Relaxed structures from a DFT study of Pb on Ge's site at the intrinsic stacking fault on (111) in Ge (Fd-3m)

They can include metastable forms, forms that only their symmetry keeps from distorting, and reference structures, such as a clean host or a free molecule. Many lattices were held, and may come from another functional. Learned potentials proposed many of the starting structures, and made any amorphous part.

A periodic cell with the fault and a point defect at one site (191 Ge and 1 Pb atoms), relaxed in r2SCAN:
192
Lattice="12.0491 -6.9566 0 0 13.9131 0 0 0 26.2725" pbc="T T T"
Ge 6.017 -3.475 2.43
Ge 10.04 -3.478 2.435
Ge -0.001 0 2.439
Ge 4.016 0 2.436
Ge 8.032 -0.001 2.439
Ge 2.008 3.478 2.435
Ge 6.03 3.481 2.429
Ge 10.04 3.477 2.435
Ge 0 6.948 2.429
Ge 4.016 6.956 2.44
Ge 8.031 6.956 2.435
Ge 2.008 10.434 2.435
Ge 8.025 -4.633 3.24
Ge 4.024 2.323 3.24
Ge 0 9.266 3.239
Ge 2.009 -1.16 3.255
Ge 6.023 -1.159 3.257
Ge 10.041 -1.161 3.256
Ge 0 2.32 3.254
Ge 8.034 2.319 3.257
Ge 2.008 5.796 3.257
Ge 6.026 5.797 3.257
Ge 10.039 5.796 3.254
Ge 4.015 9.276 3.257
Ge 8.018 -4.63 5.693
Ge 12.048 -4.636 5.712
Ge 2.008 -1.16 5.713
Ge 6.022 -1.159 5.717
Ge 10.04 -1.162 5.717
Ge 4.029 2.326 5.692
Ge 8.034 2.318 5.717
Ge 2.008 5.795 5.717
Ge 6.025 5.798 5.717
Ge 10.039 5.796 5.712
Ge -0.001 9.259 5.692
Ge 4.014 9.276 5.717
Ge 10.021 -5.786 6.502
Ge 4.015 -2.318 6.537
Ge 8.03 -2.319 6.533
Ge 2.027 1.171 6.502
Ge 6.025 1.162 6.533
Ge 10.042 1.157 6.532
Ge 0 4.637 6.537
Ge 4.019 4.637 6.533
Ge 8.033 4.638 6.537
Ge 2.006 8.114 6.532
Ge 6.023 8.118 6.533
Ge -0.001 11.571 6.502
Ge 2.029 1.173 8.949
Ge 12.047 4.611 8.949
Ge 10.015 8.129 8.949
Ge 8.03 -2.321 8.991
Ge 6.022 1.159 8.991
Ge 10.041 1.158 8.991
Ge -0.001 4.637 8.996
Ge 4.017 4.636 8.991
Ge 8.031 4.637 8.996
Ge 2.006 8.115 8.991
Ge 6.024 8.116 8.991
Ge 4.015 11.594 8.997
Ge 12.048 -6.956 9.623
Ge 6.023 -3.479 9.82
Ge 10.039 -3.479 9.817
Ge 4.015 0.002 9.818
Ge 8.032 -0.001 9.812
Ge 2.01 3.477 9.817
Ge 6.025 3.478 9.82
Ge 10.042 3.476 9.817
Ge 0 6.956 9.82
Ge 4.016 6.956 9.813
Ge 8.032 6.958 9.817
Ge 2.005 10.434 9.817
Ge 6.017 -3.474 12.298
Ge 10.012 -3.44 12.297
Pb 0 0 12.279
Ge 4.065 0.008 12.297
Ge 8.033 0 12.288
Ge 10.024 3.432 12.296
Ge 2.04 3.517 12.297
Ge 6.034 3.482 12.298
Ge 0.001 6.948 12.298
Ge 4.017 6.956 12.288
Ge 7.985 6.964 12.297
Ge 2.026 10.39 12.297
Ge 4.009 -2.315 13.125
Ge 8.01 -2.296 13.122
Ge 10.031 1.126 13.122
Ge 6.057 1.166 13.122
Ge 0.001 4.629 13.125
Ge 8.041 4.642 13.125
Ge 4.04 4.661 13.122
Ge 2.017 8.084 13.122
Ge 5.992 8.123 13.123
Ge 9.892 -5.712 13.179
Ge 2.156 1.244 13.179
Ge -0.001 11.423 13.179
Ge 10.015 -5.781 15.633
Ge 4.015 -2.317 15.604
Ge 8.03 -2.315 15.6
Ge 2.036 1.175 15.634
Ge 6.031 1.16 15.6
Ge 10.041 1.153 15.6
Ge 0.002 4.634 15.603
Ge 4.022 4.641 15.6
Ge 8.037 4.639 15.603
Ge 2.012 8.11 15.6
Ge 6.021 8.117 15.6
Ge 0.001 11.563 15.633
Ge 6.025 -3.477 16.423
Ge 10.039 -3.465 16.439
Ge 0.002 0.001 16.393
Ge 4.031 -0.002 16.44
Ge 8.035 0 16.428
Ge 2.015 3.492 16.44
Ge 6.029 3.479 16.423
Ge 10.034 3.468 16.439
Ge 0.003 6.955 16.423
Ge 4.019 6.957 16.428
Ge 8.022 6.954 16.44
Ge 2.019 10.425 16.44
Ge 6.026 -3.479 18.881
Ge 10.041 -3.471 18.891
Ge 0.001 0 18.858
Ge 4.025 -0.004 18.892
Ge 8.034 -0.001 18.884
Ge 2.011 3.486 18.891
Ge 6.026 3.478 18.881
Ge 10.036 3.473 18.891
Ge 0.001 6.956 18.881
Ge 4.018 6.956 18.884
Ge 8.027 6.953 18.891
Ge 2.016 10.43 18.892
Ge 8.034 -4.638 19.701
Ge 2.008 -1.158 19.693
Ge 6.031 -1.163 19.706
Ge 10.043 -1.154 19.706
Ge 0.002 2.317 19.692
Ge 4.019 2.319 19.701
Ge 8.03 2.316 19.706
Ge 2.01 5.802 19.706
Ge 6.022 5.794 19.706
Ge 10.045 5.798 19.692
Ge 0.002 9.274 19.7
Ge 4.023 9.273 19.706
Ge 8.034 -4.638 22.159
Ge 2.007 -1.159 22.152
Ge 6.028 -1.161 22.162
Ge 10.042 -1.157 22.162
Ge 0.001 2.315 22.152
Ge 4.018 2.319 22.159
Ge 8.031 2.317 22.162
Ge 2.009 5.799 22.162
Ge 6.023 5.795 22.162
Ge 10.045 5.798 22.151
Ge 0.001 9.275 22.159
Ge 4.02 9.274 22.162
Ge 10.043 -5.798 22.974
Ge 4.016 -2.318 22.972
Ge 8.036 -2.32 22.979
Ge 2.009 1.159 22.974
Ge 6.025 1.158 22.979
Ge 10.042 1.161 22.978
Ge 0.002 4.635 22.971
Ge 4.017 4.637 22.979
Ge 8.037 4.639 22.971
Ge 2.01 8.117 22.979
Ge 6.027 8.115 22.979
Ge 0.002 11.595 22.974
Ge 10.042 -5.798 25.433
Ge 4.014 -2.318 25.429
Ge 8.033 -2.319 25.436
Ge 2.008 1.159 25.433
Ge 6.024 1.159 25.436
Ge 10.041 1.159 25.435
Ge 0 4.634 25.427
Ge 4.016 4.637 25.436
Ge 8.036 4.639 25.427
Ge 2.009 8.116 25.435
Ge 6.025 8.115 25.436
Ge 0 11.594 25.433
Ge 6.021 -3.476 26.246
Ge 6.029 3.48 26.246
Ge 0.001 6.952 26.245
Ge 10.042 -3.479 26.25
Ge 0.001 0 26.253
Ge 4.017 -0.001 26.251
Ge 8.034 0 26.253
Ge 2.008 3.478 26.25
Ge 10.042 3.479 26.25
Ge 4.017 6.956 26.254
Ge 8.034 6.956 26.25
Ge 2.009 10.435 26.251

A periodic cell with the fault and a point defect at one site (191 Ge and 1 Pb atoms), relaxed in r2SCAN:
192
Lattice="12.0491 -6.9566 0 0 13.9131 0 0 0 26.2725" pbc="T T T"
Ge 6.015 -3.473 2.424
Ge 10.041 -3.479 2.434
Ge 0 0 2.439
Ge 4.016 0.001 2.434
Ge 8.033 0 2.437
Ge 2.009 3.478 2.434
Ge 6.035 3.484 2.424
Ge 10.042 3.479 2.434
Ge 0 6.945 2.423
Ge 4.017 6.957 2.437
Ge 8.034 6.957 2.434
Ge 2.008 10.435 2.434
Ge 8.021 -4.63 3.232
Ge 4.03 2.327 3.232
Ge 0.001 9.261 3.232
Ge 2.009 -1.159 3.258
Ge 6.024 -1.157 3.254
Ge 10.041 -1.162 3.254
Ge 0.001 2.319 3.258
Ge 8.036 2.32 3.254
Ge 2.01 5.795 3.254
Ge 6.027 5.799 3.254
Ge 10.042 5.797 3.259
Ge 4.015 9.277 3.254
Ge 8.013 -4.627 5.683
Ge 2.011 -1.161 5.719
Ge 6.024 -1.157 5.713
Ge 10.039 -1.162 5.713
Ge 0 2.322 5.719
Ge 4.036 2.33 5.682
Ge 8.036 2.318 5.714
Ge 2.011 5.795 5.713
Ge 6.026 5.8 5.714
Ge 10.038 5.796 5.72
Ge 0 9.253 5.682
Ge 4.014 9.274 5.713
Ge 10.014 -5.781 6.498
Ge 4.019 -2.32 6.535
Ge 8.03 -2.318 6.532
Ge 2.037 1.176 6.498
Ge 6.028 1.162 6.532
Ge 10.043 1.156 6.532
Ge 0.001 4.641 6.535
Ge 4.021 4.639 6.532
Ge 8.032 4.637 6.536
Ge 2.008 8.112 6.532
Ge 6.022 8.119 6.532
Ge 0.001 11.562 6.498
Ge 2.156 1.244 8.934
Ge 9.891 8.201 8.935
Ge -0.001 11.422 8.934
Ge 4.01 -2.316 8.993
Ge 8.008 -2.299 8.992
Ge 10.033 1.127 8.992
Ge 6.054 1.168 8.992
Ge -0.001 4.63 8.993
Ge 8.038 4.641 8.994
Ge 4.039 4.658 8.992
Ge 2.014 8.085 8.992
Ge 5.993 8.125 8.992
Ge 6.017 -3.475 9.818
Ge 10.011 -3.441 9.816
Pb -0.001 0 9.819
Ge 4.064 0.007 9.816
Ge 8.033 -0.001 9.818
Ge 10.023 3.432 9.816
Ge 2.038 3.516 9.816
Ge 6.032 3.482 9.818
Ge -0.001 6.948 9.818
Ge 4.016 6.956 9.818
Ge 7.984 6.964 9.816
Ge 2.026 10.39 9.816
Ge 6.025 -3.479 12.296
Ge 10.04 -3.48 12.296
Ge 4.016 0.002 12.296
Ge 8.033 0 12.294
Ge 2.011 3.477 12.296
Ge 6.025 3.478 12.296
Ge 10.044 3.477 12.296
Ge 0 6.957 12.295
Ge 4.017 6.957 12.295
Ge 8.034 6.959 12.296
Ge 2.006 10.434 12.296
Ge 0.001 0 12.472
Ge 4.015 -2.319 13.121
Ge 8.032 -2.319 13.124
Ge 6.024 1.158 13.123
Ge 10.039 1.159 13.124
Ge 0 4.636 13.121
Ge 4.016 4.637 13.124
Ge 8.033 4.637 13.121
Ge 2.008 8.115 13.124
Ge 6.024 8.115 13.124
Ge 10.02 -5.786 13.165
Ge 2.028 1.171 13.165
Ge -0.001 11.57 13.165
Ge 10.025 -5.788 15.631
Ge 4.014 -2.318 15.6
Ge 8.031 -2.318 15.601
Ge 2.025 1.169 15.631
Ge 6.027 1.16 15.6
Ge 10.041 1.157 15.601
Ge 0 4.635 15.6
Ge 4.019 4.639 15.601
Ge 8.036 4.639 15.6
Ge 2.009 8.113 15.601
Ge 6.023 8.117 15.601
Ge 0 11.575 15.631
Ge 6.024 -3.477 16.422
Ge 10.04 -3.469 16.435
Ge 0.001 0 16.418
Ge 4.027 -0.003 16.435
Ge 8.034 0 16.423
Ge 2.012 3.488 16.435
Ge 6.028 3.48 16.422
Ge 10.035 3.472 16.435
Ge 0.001 6.955 16.422
Ge 4.018 6.957 16.423
Ge 8.025 6.954 16.436
Ge 2.016 10.428 16.435
Ge 6.025 -3.479 18.879
Ge 10.041 -3.473 18.888
Ge 0 0 18.874
Ge 4.021 -0.003 18.888
Ge 8.033 0 18.88
Ge 2.008 3.483 18.888
Ge 6.025 3.478 18.879
Ge 10.036 3.475 18.888
Ge 0 6.956 18.879
Ge 4.017 6.956 18.88
Ge 8.028 6.953 18.889
Ge 2.013 10.431 18.888
Ge 8.033 -4.638 19.699
Ge 2.008 -1.159 19.696
Ge 6.029 -1.161 19.702
Ge 10.041 -1.156 19.702
Ge 0.001 2.318 19.696
Ge 4.017 2.319 19.698
Ge 8.03 2.317 19.702
Ge 2.009 5.801 19.702
Ge 6.022 5.795 19.702
Ge 10.042 5.797 19.696
Ge 0.001 9.275 19.698
Ge 4.02 9.273 19.702
Ge 8.033 -4.638 22.157
Ge 2.007 -1.159 22.153
Ge 6.027 -1.161 22.159
Ge 10.041 -1.157 22.159
Ge 0 2.317 22.154
Ge 4.017 2.319 22.157
Ge 8.031 2.317 22.159
Ge 2.009 5.799 22.159
Ge 6.023 5.796 22.159
Ge 10.042 5.798 22.154
Ge 0 9.275 22.157
Ge 4.019 9.274 22.159
Ge 10.042 -5.797 22.974
Ge 4.016 -2.318 22.969
Ge 8.035 -2.319 22.976
Ge 2.009 1.159 22.974
Ge 6.024 1.158 22.976
Ge 10.041 1.161 22.976
Ge 0.001 4.636 22.969
Ge 4.016 4.637 22.976
Ge 8.035 4.639 22.97
Ge 2.009 8.118 22.976
Ge 6.026 8.115 22.976
Ge 0.001 11.595 22.974
Ge 10.042 -5.798 25.432
Ge 4.014 -2.317 25.425
Ge 8.034 -2.319 25.433
Ge 2.008 1.159 25.432
Ge 6.025 1.159 25.433
Ge 10.041 1.16 25.433
Ge 0 4.634 25.425
Ge 4.016 4.637 25.433
Ge 8.036 4.639 25.425
Ge 2.009 8.117 25.433
Ge 6.025 8.115 25.434
Ge 0 11.595 25.432
Ge 6.02 -3.475 26.242
Ge 10.043 -3.479 26.249
Ge 4.016 -0.001 26.249
Ge 2.008 3.478 26.249
Ge 6.03 3.481 26.242
Ge 10.042 3.48 26.249
Ge 0.001 6.951 26.241
Ge 8.035 6.956 26.249
Ge 2.009 10.437 26.249
Ge 0.001 0 26.252
Ge 8.034 0 26.251
Ge 4.017 6.957 26.251

A periodic cell with the fault and a point defect at one site (191 Ge and 1 Pb atoms), relaxed in r2SCAN:
192
Lattice="12.0491 -6.9566 0 0 13.9131 0 0 0 26.2725" pbc="T T T"
Ge 6.022 -3.478 2.436
Ge 10.026 -3.47 2.412
Ge 4.017 -0.001 2.434
Ge 8.032 0.002 2.437
Ge 12.048 -0.001 2.436
Ge 2.007 3.48 2.433
Ge 6.038 3.486 2.412
Ge 10.042 3.478 2.436
Ge 4.017 6.955 2.437
Ge 8.033 6.958 2.436
Ge 12.047 6.956 2.433
Ge 2.008 10.419 2.412
Ge 12.029 -4.626 3.224
Ge 4.036 2.331 3.224
Ge 2.008 12.731 3.224
Ge 8.032 -4.636 3.253
Ge 6.025 -1.159 3.256
Ge 10.039 -1.16 3.253
Ge 8.033 2.321 3.253
Ge 2.008 5.798 3.256
Ge 6.026 5.797 3.253
Ge 10.04 5.797 3.256
Ge 0.001 9.275 3.253
Ge 4.015 9.275 3.253
Ge 8.034 -4.638 5.714
Ge 12.025 -4.624 5.673
Ge 6.029 -1.162 5.716
Ge 10.042 -1.161 5.714
Ge 4.04 2.333 5.673
Ge 8.03 2.318 5.715
Ge 2.008 5.802 5.716
Ge 6.022 5.795 5.715
Ge 10.036 5.795 5.716
Ge 0 9.277 5.714
Ge 4.015 9.278 5.714
Ge 2.008 12.726 5.673
Ge 2.008 1.16 6.346
Ge 4.02 -2.316 6.536
Ge 8.037 -2.321 6.539
Ge 6.025 1.156 6.537
Ge 10.041 1.16 6.531
Ge 0.004 4.64 6.536
Ge 4.013 4.64 6.537
Ge 8.029 4.636 6.539
Ge 12.046 4.64 6.536
Ge 2.008 8.121 6.539
Ge 6.024 8.116 6.531
Ge 10.041 8.112 6.536
Ge 8.038 -2.323 8.998
Ge 12.029 -2.278 8.998
Pb 2.007 1.159 8.987
Ge 6.07 1.154 8.999
Ge 10.04 1.159 8.989
Ge 8.025 4.633 8.999
Ge 12.021 4.599 8.998
Ge 4.035 4.68 8.999
Ge 2.008 8.122 8.998
Ge 6.024 8.115 8.989
Ge 9.993 8.111 8.998
Ge 4.042 11.556 8.998
Ge 10.045 -3.481 9.825
Ge 8.063 -0.007 9.819
Ge 12.04 0.029 9.819
Ge 6.019 3.475 9.826
Ge 10.019 3.455 9.819
Ge 8.002 6.949 9.819
Ge 4.026 6.986 9.82
Ge 2.008 10.44 9.825
Ge 6.045 10.412 9.819
Ge 4.163 -0.085 9.879
Ge 2.008 3.648 9.879
Ge 11.901 6.871 9.879
Ge 6.029 -3.482 12.297
Ge 10.044 -3.479 12.302
Ge 4.045 -0.016 12.333
Ge 8.039 0 12.297
Ge 2.009 3.511 12.333
Ge 6.024 3.477 12.304
Ge 10.039 3.475 12.297
Ge 12.023 6.941 12.332
Ge -0.001 6.961 12.297
Ge 4.019 6.961 12.298
Ge 8.029 6.956 12.297
Ge 2.009 10.437 12.303
Ge 8.033 -2.319 13.125
Ge 12.039 -2.309 13.143
Ge 2.008 1.159 13.094
Ge 6.038 1.162 13.143
Ge 10.041 1.16 13.128
Ge 4.026 4.648 13.143
Ge 8.032 4.637 13.125
Ge 12.046 4.624 13.142
Ge 2.008 8.116 13.125
Ge 6.025 8.115 13.128
Ge 10.027 8.119 13.142
Ge 4.02 11.58 13.143
Ge 10.035 -5.794 15.613
Ge 8.033 -2.318 15.602
Ge 12.044 -2.314 15.613
Ge 2.009 1.16 15.579
Ge 6.033 1.163 15.614
Ge 10.042 1.16 15.603
Ge 4.024 4.643 15.614
Ge 8.034 4.639 15.602
Ge 2.009 8.116 15.602
Ge 6.025 8.116 15.603
Ge 0 11.587 15.613
Ge 4.018 11.587 15.613
Ge 6.03 -3.48 16.428
Ge 10.039 -3.475 16.432
Ge 0.003 0.002 16.415
Ge 4.016 0.002 16.416
Ge 8.038 -0.001 16.429
Ge 2.01 3.477 16.416
Ge 6.03 3.481 16.433
Ge 10.04 3.477 16.428
Ge 0.001 6.961 16.428
Ge 4.018 6.961 16.429
Ge 8.031 6.956 16.428
Ge 2.01 10.432 16.432
Ge 6.027 -3.479 18.883
Ge 10.04 -3.478 18.885
Ge 0.002 0.001 18.872
Ge 4.014 0.001 18.873
Ge 8.035 -0.001 18.883
Ge 2.009 3.476 18.873
Ge 6.026 3.479 18.886
Ge 10.039 3.477 18.883
Ge 0.001 6.959 18.882
Ge 4.017 6.959 18.883
Ge 8.031 6.956 18.883
Ge 2.009 10.434 18.886
Ge 8.034 -4.638 19.701
Ge 2.009 -1.158 19.695
Ge 6.023 -1.158 19.692
Ge 10.043 -1.159 19.7
Ge 0.002 2.318 19.695
Ge 4.016 2.319 19.696
Ge 8.034 2.318 19.701
Ge 2.009 5.795 19.692
Ge 6.024 5.798 19.701
Ge 10.044 5.799 19.691
Ge 0 9.277 19.701
Ge 4.018 9.277 19.701
Ge 6.022 -1.158 22.149
Ge 2.008 5.794 22.149
Ge 10.043 5.799 22.149
Ge 8.032 -4.638 22.157
Ge 2.008 -1.158 22.154
Ge 10.041 -1.159 22.157
Ge 0.001 2.318 22.154
Ge 4.016 2.319 22.155
Ge 8.033 2.318 22.158
Ge 6.024 5.798 22.158
Ge -0.001 9.275 22.157
Ge 4.017 9.275 22.158
Ge 10.042 -5.797 22.971
Ge 4.017 -2.318 22.971
Ge 8.029 -2.316 22.967
Ge 2.009 1.16 22.975
Ge 6.025 1.159 22.972
Ge 10.042 1.16 22.976
Ge 0.001 4.638 22.971
Ge 4.016 4.638 22.972
Ge 8.037 4.64 22.967
Ge 2.009 8.112 22.967
Ge 6.025 8.117 22.976
Ge 0 11.595 22.971
Ge 10.04 -5.797 25.428
Ge 4.016 -2.319 25.429
Ge 8.026 -2.315 25.423
Ge 2.008 1.159 25.433
Ge 6.025 1.159 25.429
Ge 10.041 1.159 25.434
Ge -0.001 4.638 25.428
Ge 4.016 4.638 25.429
Ge 8.039 4.642 25.423
Ge 2.008 8.109 25.423
Ge 6.024 8.116 25.434
Ge -0.001 11.594 25.428
Ge 6.024 -3.477 26.25
Ge 10.033 -3.474 26.232
Ge 4.018 0 26.248
Ge 8.032 0.001 26.25
Ge 2.008 3.48 26.248
Ge 6.033 3.483 26.233
Ge 10.042 3.479 26.25
Ge 0 6.956 26.249
Ge 4.017 6.956 26.25
Ge 8.034 6.957 26.25
Ge 12.048 6.956 26.248
Ge 2.008 10.426 26.232

A periodic cell with the fault and a point defect at one site (191 Ge and 1 Pb atoms), relaxed in r2SCAN:
192
Lattice="12.0491 -6.9566 0 0 13.9131 0 0 0 26.2725" pbc="T T T"
Ge 6.031 -3.481 2.439
Ge 10.022 -3.436 2.442
Pb 0 0 2.438
Ge 4.062 -0.004 2.443
Ge 8.033 0 2.436
Ge 10.014 3.44 2.442
Ge 2.028 3.521 2.442
Ge 6.018 3.475 2.439
Ge 0 6.963 2.439
Ge 4.017 6.957 2.436
Ge 7.987 6.952 2.442
Ge 2.035 10.397 2.442
Ge 8.037 -4.64 3.263
Ge 2.155 -1.244 3.32
Ge 6.055 -1.167 3.261
Ge 10.034 -1.13 3.261
Ge 4.013 2.317 3.263
Ge 8.011 2.298 3.261
Ge 0.001 2.489 3.321
Ge 9.895 5.713 3.321
Ge 2.017 5.827 3.261
Ge 5.996 5.789 3.261
Ge 0 9.28 3.263
Ge 4.039 9.255 3.26
Ge 8.03 -4.636 5.723
Ge 6.027 -1.161 5.723
Ge 10.041 -1.156 5.723
Ge 4.019 2.321 5.723
Ge 8.029 2.318 5.723
Ge 2.007 5.801 5.723
Ge 6.022 5.796 5.723
Ge -0.001 9.273 5.723
Ge 4.019 9.275 5.723
Ge 2.036 -1.175 5.759
Ge 0 2.351 5.759
Ge 10.013 5.782 5.759
Ge 10.039 -5.795 6.538
Ge 8.035 -2.317 6.543
Ge 2.011 1.161 6.538
Ge 6.025 1.157 6.543
Ge 10.038 1.162 6.543
Ge 4.014 4.64 6.543
Ge 2.011 8.119 6.543
Ge 6.025 8.114 6.542
Ge 0.001 11.592 6.538
Ge 4.037 -2.329 6.572
Ge 8.013 4.627 6.572
Ge 0 4.661 6.572
Ge 10.04 -5.796 8.997
Ge 4.028 -2.325 9.02
Ge 8.034 -2.319 9
Ge 12.048 -2.304 9.02
Ge 2.007 1.161 8.996
Ge 6.022 1.159 9
Ge 10.039 1.162 9
Ge 4.013 4.638 9
Ge 8.019 4.631 9.02
Ge 12.048 4.638 8.996
Ge 2.007 8.119 9
Ge 6.025 8.115 9
Ge 6.034 -3.483 9.833
Ge 10.041 -3.477 9.823
Ge 0 0.001 9.818
Ge 4.016 0 9.822
Ge 8.032 0.001 9.821
Ge 2.007 3.48 9.823
Ge 6.014 3.474 9.833
Ge 10.039 3.48 9.823
Ge -0.001 6.969 9.833
Ge 4.016 6.958 9.821
Ge 8.032 6.957 9.822
Ge 2.009 10.436 9.823
Ge 6.029 -3.479 12.305
Ge 10.04 -3.477 12.297
Ge 0 0.002 12.294
Ge 4.016 0.003 12.297
Ge 8.033 0.002 12.297
Ge 2.009 3.48 12.297
Ge 6.021 3.478 12.304
Ge 10.042 3.48 12.297
Ge 0 6.963 12.305
Ge 4.016 6.959 12.296
Ge 8.033 6.96 12.297
Ge 2.007 10.436 12.297
Ge 10.041 -5.796 13.122
Ge 4.015 -2.317 13.118
Ge 8.034 -2.316 13.125
Ge 2.007 1.161 13.122
Ge 6.024 1.159 13.125
Ge 10.038 1.162 13.125
Ge -0.001 4.639 13.118
Ge 4.013 4.64 13.125
Ge 8.032 4.639 13.118
Ge 2.009 8.119 13.125
Ge 6.024 8.115 13.125
Ge -0.001 11.596 13.122
Ge 10.041 -5.795 15.597
Ge 4.014 -2.316 15.591
Ge 8.034 -2.316 15.598
Ge 2.008 1.161 15.597
Ge 6.025 1.16 15.598
Ge 10.04 1.161 15.598
Ge 0 4.637 15.592
Ge 4.016 4.64 15.598
Ge 8.035 4.641 15.591
Ge 2.009 8.118 15.598
Ge 6.024 8.117 15.598
Ge 0 11.597 15.597
Ge 6.022 -3.474 16.411
Ge 10.042 -3.476 16.417
Ge 0.001 0.002 16.42
Ge 4.017 0.002 16.417
Ge 8.034 0.002 16.421
Ge 2.008 3.481 16.417
Ge 6.029 3.482 16.412
Ge 10.041 3.481 16.417
Ge 0.001 6.955 16.412
Ge 4.017 6.959 16.421
Ge 8.034 6.958 16.417
Ge 2.01 10.438 16.417
Ge 6.018 -3.474 18.865
Ge 10.04 -3.477 18.872
Ge 0 0.001 18.876
Ge 4.017 0.001 18.872
Ge 8.032 0.001 18.876
Ge 2.008 3.48 18.872
Ge 6.03 3.483 18.865
Ge 10.04 3.479 18.872
Ge 0 6.951 18.865
Ge 4.016 6.957 18.876
Ge 8.032 6.958 18.872
Ge 2.008 10.435 18.872
Ge 8.025 -4.632 19.675
Ge 2.01 -1.159 19.69
Ge 6.024 -1.158 19.691
Ge 10.041 -1.159 19.691
Ge 0 2.322 19.69
Ge 4.024 2.325 19.676
Ge 8.034 2.321 19.691
Ge 2.008 5.798 19.692
Ge 6.026 5.799 19.691
Ge 10.04 5.798 19.69
Ge 0 9.268 19.676
Ge 4.016 9.277 19.691
Ge 8.019 -4.629 22.128
Ge 2.009 -1.16 22.148
Ge 0 2.32 22.148
Ge 4.03 2.327 22.128
Ge 10.04 5.797 22.148
Ge 0 9.26 22.128
Ge 6.024 -1.158 22.151
Ge 10.04 -1.16 22.151
Ge 8.034 2.319 22.151
Ge 2.009 5.797 22.151
Ge 6.025 5.799 22.151
Ge 4.015 9.275 22.151
Ge 10.022 -5.785 22.939
Ge 2.028 1.171 22.94
Ge 0.001 11.572 22.939
Ge 4.018 -2.318 22.969
Ge 8.032 -2.318 22.968
Ge 6.025 1.162 22.968
Ge 10.042 1.159 22.968
Ge 0 4.639 22.969
Ge 4.018 4.638 22.968
Ge 8.033 4.639 22.969
Ge 2.008 8.116 22.968
Ge 6.025 8.118 22.968
Ge 10.019 -5.784 25.387
Ge 4.021 -2.321 25.429
Ge 8.035 -2.32 25.429
Ge 2.03 1.172 25.388
Ge 6.022 1.159 25.429
Ge 10.04 1.162 25.429
Ge 0 4.642 25.429
Ge 4.014 4.637 25.428
Ge 8.029 4.636 25.429
Ge 2.008 8.119 25.429
Ge 6.027 8.115 25.429
Ge 0 11.568 25.388
Ge 0.001 0 26.068
Ge 8.033 0 26.248
Ge 4.017 6.957 26.248
Ge 6.029 -3.48 26.251
Ge 10.045 -3.477 26.25
Ge 4.016 -0.004 26.251
Ge 2.005 3.48 26.25
Ge 6.021 3.477 26.251
Ge 10.038 3.481 26.25
Ge 0 6.961 26.251
Ge 8.034 6.953 26.251
Ge 2.012 10.438 26.251
